Relaxed structures: Sb2OSSe

Sheets with different numbers of (100) layers were taken from layered Sb2OSSe, stacked as in the bulk. Indices refer to the conventional cell of the ordered crystal (C2/m). Each sheet stands free in vacuum, and its atoms and in-plane lattice relaxed.

Sb2OSSe (C2/m), relaxed in HSE06+D3 (VASP):
{"group": "C2/m", "cell": {"a": 11.247, "b": 4.054, "c": 10.291, "beta": 103.72}, "sites": [["O", "4i", 0.2447, 0.5, 0.9315], ["S", "4i", 0.165, 0.5, 0.586], ["Sb", "4i", 0.1155, 0, 0.3885], ["Sb", "4i", 0.2021, 0, 0.8667], ["Se", "4i", 0.0847, 0.5, 0.1949]]}

Sb2OSSe (C2/m), relaxed in r2SCAN+D3(BJ)-ATM (our DFT code):
{"group": "C2/m", "cell": {"a": 11.276, "b": 4.074, "c": 10.3, "beta": 103.47}, "sites": [["O", "4i", 0.2439, 0.5, 0.9313], ["S", "4i", 0.1645, 0.5, 0.587], ["Sb", "4i", 0.1157, 0, 0.3885], ["Sb", "4i", 0.2015, 0, 0.8674], ["Se", "4i", 0.0844, 0.5, 0.1933]]}

A sheet of Sb2OSSe (C2/m), 1 layer, relaxed in HSE06+D3 (VASP):
10
Lattice="4.0822 0 0 0 10.3066 0 0 0 16.8391" pbc="T T F"
Se 2.041 1.736 6.648
Sb 0 3.654 6.978
S 2.041 5.564 7.479
Sb 0 8.387 7.872
O 2.041 8.946 8.273
O 0 10.286 8.566
Sb 2.041 0.538 8.967
S 0 3.361 9.36
Sb 2.041 5.271 9.861
Se 0 7.189 10.191

A sheet of Sb2OSSe (C2/m), 1 layer, relaxed in rVV10 (our DFT code):
10
Lattice="4.18 0 0 0 10.3948 0 0 0 16.8391" pbc="T T F"
Se 2.09 1.73 6.552
Sb 0 3.682 6.951
S 2.09 5.658 7.461
Sb 0 8.437 7.882
O 2.09 9.011 8.271
O 0 10.385 8.568
Sb 2.09 0.564 8.957
S 0 3.343 9.378
Sb 2.09 5.319 9.888
Se 0 7.271 10.287

A sheet of Sb2OSSe (C2/m), 1 layer, relaxed in r2SCAN+D3(BJ) (our DFT code):
10
Lattice="4.0901 0 0 0 10.2706 0 0 0 16.8391" pbc="T T F"
Se 2.045 1.707 6.646
Sb 0 3.644 6.96
S 2.045 5.559 7.488
Sb 0 8.361 7.855
O 2.045 8.908 8.278
O 0 10.256 8.561
Sb 2.045 0.532 8.984
S 0 3.335 9.351
Sb 2.045 5.25 9.879
Se 0 7.186 10.193

A sheet of Sb2OSSe (C2/m), 1 layer, relaxed in r2SCAN+D3(BJ)-ATM (our DFT code):
10
Lattice="4.0904 0 0 0 10.2765 0 0 0 16.8391" pbc="T T F"
Se 2.045 1.709 6.648
Sb 0 3.645 6.962
S 2.045 5.561 7.486
Sb 0 8.367 7.855
O 2.045 8.913 8.278
O 0 10.262 8.561
Sb 2.045 0.532 8.984
S 0 3.338 9.353
Sb 2.045 5.253 9.877
Se 0 7.189 10.192

A sheet of Sb2OSSe (C2/m), 2 layers, relaxed in HSE06+D3 (VASP):
20
Lattice="4.0704 0 0 0 10.2979 0 0 0 22.3275" pbc="T T F"
Se 2.035 1.713 6.614
Sb 0 3.623 6.981
S 2.035 5.523 7.5
Sb 0 8.328 7.855
O 2.035 8.887 8.277
O 0 10.245 8.496
Sb 2.035 0.502 8.929
S 0 3.313 9.372
Sb 2.035 5.227 9.89
Se 0 7.143 10.186
Se 0 0.393 12.142
Sb 2.035 2.309 12.438
S 0 4.224 12.956
Sb 2.035 7.034 13.398
O 0 7.589 13.831
O 2.035 8.948 14.051
Sb 0 9.506 14.472
S 2.035 2.013 14.828
Sb 0 3.913 15.346
Se 2.035 5.823 15.714

A sheet of Sb2OSSe (C2/m), 2 layers, relaxed in rVV10 (our DFT code):
20
Lattice="4.1664 0 0 0 10.4276 0 0 0 22.3275" pbc="T T F"
Se 2.083 1.75 6.512
Sb 0 3.686 6.956
S 2.083 5.66 7.476
Sb 0 8.426 7.859
O 2.083 9.003 8.269
O 0 10.405 8.453
Sb 2.083 0.538 8.904
S 0 3.336 9.399
Sb 2.083 5.325 9.915
Se 0 7.288 10.289
Se 0 0.343 12.038
Sb 2.083 2.307 12.413
S 0 4.295 12.928
Sb 2.083 7.093 13.424
O 0 7.654 13.875
O 2.083 9.056 14.059
Sb 0 9.632 14.469
S 2.083 1.971 14.851
Sb 0 3.945 15.371
Se 2.083 5.881 15.816

A sheet of Sb2OSSe (C2/m), 2 layers, relaxed in r2SCAN+D3(BJ) (our DFT code):
20
Lattice="4.0812 0 0 0 10.2729 0 0 0 22.3275" pbc="T T F"
Se 2.041 1.687 6.619
Sb 0 3.613 6.978
S 2.041 5.523 7.51
Sb 0 8.313 7.858
O 2.041 8.86 8.296
O 0 10.226 8.51
Sb 2.041 0.499 8.956
S 0 3.291 9.381
Sb 2.041 5.215 9.909
Se 0 7.149 10.208
Se 0 0.369 12.12
Sb 2.041 2.303 12.418
S 0 4.227 12.946
Sb 2.041 7.019 13.372
O 0 7.565 13.817
O 2.041 8.931 14.031
Sb 0 9.478 14.47
S 2.041 1.994 14.817
Sb 0 3.905 15.349
Se 2.041 5.831 15.709

A sheet of Sb2OSSe (C2/m), 2 layers, relaxed in r2SCAN+D3(BJ)-ATM (our DFT code):
20
Lattice="4.0838 0 0 0 10.2874 0 0 0 22.3275" pbc="T T F"
Se 2.042 1.685 6.614
Sb 0 3.611 6.972
S 2.042 5.523 7.499
Sb 0 8.322 7.848
O 2.042 8.869 8.284
O 0 10.233 8.506
Sb 2.042 0.492 8.949
S 0 3.293 9.375
Sb 2.042 5.218 9.898
Se 0 7.153 10.196
Se 0 0.376 12.132
Sb 2.042 2.311 12.429
S 0 4.236 12.953
Sb 2.042 7.037 13.379
O 0 7.583 13.822
O 2.042 8.947 14.044
Sb 0 9.494 14.479
S 2.042 2.006 14.828
Sb 0 3.917 15.356
Se 2.042 5.844 15.713
